Relaxed surfaces of SrBaF4 (P4/mmm)

Miller indices refer to the conventional cell with roughly a = 4.2 Å, c = 6.0 Å. A slab's termination, or an adsorbate's site, needn't be the most stable one. Unless it was free, the lattice is the bulk crystal's, which may come from another functional.

A (101) slab (4 Ba, 16 F and 4 Sr atoms), relaxed in r2SCAN:
24
Lattice="4.2235 0 0 0 7.3694 0 0 0 28.0167" pbc="T T F"
F 2.112 3.841 8.047
F 0 7.277 8.015
Ba 2.112 1.282 8.754
Sr 0 4.948 8.9
F 0 2.56 9.729
F 2.112 6.142 9.688
F 2.112 1.36 11.397
F 0 4.892 11.381
Sr 0 2.513 12.256
Ba 2.112 6.224 12.292
F 2.112 3.675 13.073
F 0 0.163 13.198
F 0 2.473 14.818
F 2.112 6.331 14.943
Ba 2.112 3.781 15.724
Sr 0 0.123 15.761
F 2.112 1.276 16.62
F 0 5.114 16.636
F 0 0.076 18.288
F 2.112 3.863 18.329
Sr 0 5.057 19.117
Ba 2.112 1.355 19.263
F 0 2.729 20.002
F 2.112 6.165 19.97

A (100) slab (8 Ba, 32 F and 8 Sr atoms), relaxed in r2SCAN:
48
Lattice="4.2235 0 0 0 12.078 0 0 0 32.6939" pbc="T T F"
F 0 1.477 8.029
Ba 2.112 3.02 8.024
F 0 4.562 8.029
F 2.112 7.265 9.964
F 2.112 10.852 9.964
Sr 0 0.069 10.101
F 2.112 1.535 10.08
F 2.112 4.505 10.08
Sr 0 5.97 10.101
Ba 2.112 9.059 11.92
F 0 7.459 12.092
F 0 10.658 12.092
F 0 1.423 12.176
Ba 2.112 3.02 12.244
F 0 4.616 12.176
Sr 0 6.083 14.244
F 2.112 7.493 14.159
F 2.112 10.624 14.159
Sr 0 12.034 14.244
F 2.112 1.388 14.296
F 2.112 4.651 14.296
F 0 7.46 16.332
Ba 2.112 9.059 16.283
F 0 10.657 16.332
F 0 1.421 16.362
Ba 2.112 3.02 16.411
F 0 4.618 16.362
F 2.112 7.427 18.398
F 2.112 10.69 18.398
Sr 0 0.044 18.45
F 2.112 1.454 18.535
F 2.112 4.585 18.535
Sr 0 5.995 18.45
Ba 2.112 9.059 20.45
F 0 7.462 20.517
F 0 10.655 20.517
F 0 1.42 20.602
F 0 4.619 20.602
Ba 2.112 3.02 20.774
Sr 0 6.108 22.593
F 2.112 7.574 22.614
F 2.112 10.544 22.614
Sr 0 12.009 22.593
F 2.112 1.226 22.73
F 2.112 4.813 22.73
F 0 7.516 24.665
Ba 2.112 9.059 24.67
F 0 10.601 24.665

A (201) slab (6 Ba, 24 F and 6 Sr atoms), relaxed in r2SCAN with the first 14 atoms held:
36
Lattice="4.2235 0 0 0 12.7952 0 0 0 27.7603" pbc="T T F"
F 2.112 2.966 11.887
F 0 9.364 11.887
Sr 0 4.306 12.355
F 2.112 5.647 12.824
F 0 12.044 12.824
Ba 2.112 0.759 13.352
F 0 2.269 13.88
F 2.112 8.667 13.88
Sr 0 10.007 14.349
F 0 4.95 14.817
F 2.112 11.347 14.817
Ba 2.112 6.46 15.345
F 2.112 1.572 15.874
F 0 7.97 15.874
F 2.112 4.268 7.897
Sr 0 5.552 8.553
F 2.112 6.846 8.809
F 0 0.606 8.948
Ba 2.112 2.081 9.343
F 0 3.593 9.928
F 2.112 10.185 9.931
Sr 0 11.413 10.442
F 0 6.322 10.832
F 2.112 12.779 10.877
Ba 2.112 7.913 11.251
Sr 0 2.891 16.395
F 0 10.644 16.777
F 2.112 4.283 16.857
Ba 2.112 12.148 17.354
F 0 0.782 17.725
F 2.112 7.275 17.833
Sr 0 8.65 18.255
F 0 3.803 18.78
F 2.112 9.913 18.79
Ba 2.112 5.174 19.274
F 0 6.683 19.77
